Relaxed structures: Fm-3m HgF2(111) on R-3m RbErS2(0001)

2 cells of HgF2(111) on 2 of RbErS2(0001), with [10-1] along [11-20]; the film is strained by +2.1% and +2.1% in the plane and −3.1% along its normal. The learned potential PET-MAD placed the film on the substrate, for up to three pairs of terminations. DFT then relaxed up to 6 Å on each side of the interface, with the rest of the substrate held and the rest of the film rigid, and the same atoms of each slab alone.

The interface (6 Er, 28 F, 14 Hg, 6 Rb and 12 S atoms), relaxed in r2SCAN+rVV10:
66
Lattice="-1.9996 3.4635 0 -5.9989 -3.4635 0 0 0 60.48" pbc="T T F"
Rb -4.022 -0.013 7.815
S -6 -1.152 9.899
S -2.006 -1.156 9.879
Er -4.021 -2.319 11.392
Er -1.99 1.16 11.358
S -3.99 0.008 12.878
S -0.015 -0.006 12.877
Rb -5.999 -1.154 15.196
Rb -2 -1.154 15.196
S -3.999 -2.309 17.539
S -2 1.155 17.539
Er -3.999 0 19
Er 0 0 19
S -5.999 -1.154 20.461
S -2 -1.154 20.461
Rb -3.999 -2.309 22.804
Rb -2 1.155 22.804
S -5.994 -3.455 25.141
S -4.012 -0.003 25.136
Er -1.996 -1.147 26.618
Er -6.015 -1.157 26.653
S -3.995 -2.298 28.041
S -2.016 1.15 28.028
Rb -4.02 0.008 30.375
F -2.066 -1.088 32.117
F -5.53 -1.648 32.294
Hg -1.654 0.752 33.206
Hg -5.852 0.952 33.312
F -3.973 0.008 33.922
F -1.735 2.857 33.867
F -1.769 0.693 35.555
F -5.945 0.929 35.615
Hg -3.871 -0.3 36.377
Hg -1.853 3.084 36.376
F -5.9 -1.442 37.106
F -3.846 1.928 37.099
F -3.873 -0.336 38.695
F -1.874 3.127 38.695
Hg -5.873 -1.491 39.47
Hg -3.873 1.973 39.47
F -5.873 0.818 40.245
F -1.874 0.818 40.245
F -5.873 -1.491 41.796
F -3.873 1.973 41.796
Hg -5.873 0.818 42.571
Hg -1.874 0.818 42.571
F -3.873 -0.336 43.346
F -1.874 3.127 43.346
F -5.873 0.818 44.896
F -1.874 0.818 44.896
Hg -3.873 -0.336 45.671
Hg -1.874 3.127 45.671
F -5.873 -1.491 46.447
F -3.873 1.973 46.447
F -3.873 -0.336 47.997
F -1.874 3.127 47.997
Hg -5.871 -1.492 48.775
Hg -3.872 1.972 48.775
F -5.871 0.819 49.509
F -1.872 0.819 49.509
F -5.871 -1.487 51.124
F -3.872 1.977 51.124
Hg -5.872 0.822 51.894
Hg -1.873 0.822 51.894
F -3.871 -0.333 52.596
F -1.871 3.13 52.596

The strained slab of Fm-3m HgF2(111) alone (28 F and 14 Hg atoms), relaxed in r2SCAN+rVV10:
42
Lattice="-1.9996 3.4635 0 -5.9989 -3.4635 0 0 0 33.6" pbc="T T F"
F -5.874 -1.02 6.714
F -3.47 1.755 6.719
Hg -5.718 0.877 7.526
Hg -1.752 0.934 7.527
F -6.005 -3.436 8.297
F -3.635 -0.621 8.293
F -5.788 0.676 9.955
F -1.962 0.973 9.955
Hg -3.855 -0.364 10.697
Hg -1.893 3.167 10.696
F -5.844 -1.555 11.461
F -3.918 2.039 11.462
F -3.88 -0.336 13.026
F -1.881 3.128 13.026
Hg -5.88 -1.49 13.801
Hg -3.88 1.973 13.801
F -5.88 0.819 14.577
F -1.881 0.819 14.577
F -5.88 -1.49 16.127
F -3.88 1.973 16.127
Hg -5.88 0.819 16.902
Hg -1.881 0.819 16.902
F -3.88 -0.336 17.677
F -1.881 3.128 17.677
F -5.88 0.819 19.228
F -1.881 0.819 19.228
Hg -3.88 -0.336 20.003
Hg -1.881 3.128 20.003
F -5.88 -1.49 20.778
F -3.88 1.973 20.778
F -3.88 -0.336 22.328
F -1.881 3.128 22.328
Hg -5.878 -1.491 23.107
Hg -3.879 1.972 23.107
F -5.878 0.82 23.84
F -1.879 0.82 23.84
F -5.878 -1.486 25.456
F -3.878 1.977 25.456
Hg -5.879 0.822 26.225
Hg -1.88 0.822 26.225
F -3.878 -0.333 26.928
F -1.878 3.131 26.928
